Relaxed surfaces of Mn5Si3B (Cmc21)

Miller indices refer to the conventional cell with roughly a = 11.7 Å, b = 5.9 Å, c = 5.9 Å. A slab's termination, or an adsorbate's site, needn't be the most stable one. Unless it was free, the lattice is the bulk crystal's, which may come from another functional.

A (100) slab (4 B, 20 Mn and 12 Si atoms, net moment 40 μB), relaxed in RPBE:
36
Lattice="5.8903 0 0 0 6.1213 0 0 0 24.9195" pbc="T T F"
Si 5.789 1.481 7.054
Si 2.844 4.64 7.054
Mn 1.92 2.508 7.884
Mn 4.865 3.614 7.884
Mn 3.997 0.327 8.117
Mn 1.052 5.795 8.117
B 2.257 0.732 9.491
Si 3.724 2.256 9.503
Si 0.779 3.866 9.503
B 5.202 5.389 9.491
Mn 0.052 1.499 9.571
Mn 2.997 4.622 9.571
Mn 3.984 0.284 11.025
Mn 1.96 2.364 10.983
Mn 4.905 3.757 10.983
Mn 1.039 5.837 11.025
Si 5.738 1.735 12.011
Si 2.793 4.386 12.011
Si 2.793 1.325 12.909
Si 5.738 4.796 12.909
Mn 4.905 0.696 13.936
Mn 1.039 2.777 13.895
Mn 3.984 3.345 13.895
Mn 1.96 5.425 13.936
Mn 2.997 1.562 15.349
Mn 0.052 4.56 15.349
Si 0.779 0.805 15.417
B 5.202 2.329 15.429
B 2.257 3.793 15.429
Si 3.724 5.316 15.417
Mn 1.052 2.734 16.803
Mn 3.997 3.387 16.803
Mn 4.865 0.553 17.035
Mn 1.92 5.568 17.035
Si 2.844 1.58 17.865
Si 5.789 4.542 17.865
